Relaxed surfaces of ZnPbLi2O4 (I-42m)

Miller indices refer to the conventional cell with roughly a = 4.6 Å, c = 9.2 Å. A slab's termination, or an adsorbate's site, needn't be the most stable one. Unless it was free, the lattice is the bulk crystal's, which may come from another functional.

A (001) slab (6 Li, 12 O, 3 Pb and 3 Zn atoms), relaxed in r2SCAN+rVV10:
24
Lattice="4.7077 0 0 0 4.7077 0 0 0 27.3804" pbc="T T F"
Li 0 2.354 7.358
O 3.63 1.2 8.21
O 1.078 3.508 8.21
Zn 0 0 9.34
Pb 2.354 2.354 9.384
O 1.129 1.109 10.51
O 3.578 3.598 10.51
Li 2.354 0 11.532
Li 0 2.354 11.523
O 3.481 1.229 12.546
O 1.226 3.479 12.546
Pb 0 0 13.69
Zn 2.354 2.354 13.69
O 1.226 1.229 14.834
O 3.481 3.479 14.834
Li 2.354 0 15.848
Li 0 2.354 15.857
O 3.578 1.109 16.87
O 1.129 3.598 16.87
Zn 0 0 18.041
Pb 2.354 2.354 17.996
O 1.078 1.2 19.17
O 3.63 3.508 19.17
Li 0 2.354 20.022

A (001) slab (10 Li, 20 O, 5 Pb and 5 Zn atoms), relaxed in r2SCAN+rVV10 with the first 14 atoms held:
40
Lattice="4.7077 0 0 0 4.7077 0 0 0 36.0207" pbc="T T F"
O 1.227 1.227 14.834
O 3.48 3.48 14.834
Li 2.354 0 15.85
Li 0 2.354 15.85
O 3.581 1.127 16.866
O 1.127 3.581 16.866
Zn 0 0 18.01
Pb 2.354 2.354 18.01
O 1.127 1.127 19.154
O 3.581 3.581 19.154
Li 2.354 0 20.17
Li 0 2.354 20.17
O 3.48 1.227 21.187
O 1.227 3.48 21.187
Li 0 2.354 7.358
O 3.63 1.2 8.21
O 1.078 3.508 8.21
Zn 0 0 9.34
Pb 2.354 2.354 9.384
O 1.129 1.109 10.51
O 3.578 3.598 10.51
Li 2.354 0 11.532
Li 0 2.354 11.523
O 3.481 1.229 12.546
O 1.226 3.479 12.546
Pb 0 0 13.69
Zn 2.354 2.354 13.69
Pb 0 0 22.33
Zn 2.354 2.354 22.33
O 1.226 1.229 23.475
O 3.481 3.479 23.475
Li 2.354 0 24.488
Li 0 2.354 24.498
O 3.578 1.109 25.511
O 1.129 3.598 25.511
Pb 2.354 2.354 26.637
Zn 0 0 26.681
O 1.078 1.2 27.811
O 3.63 3.508 27.811
Li 0 2.354 28.663
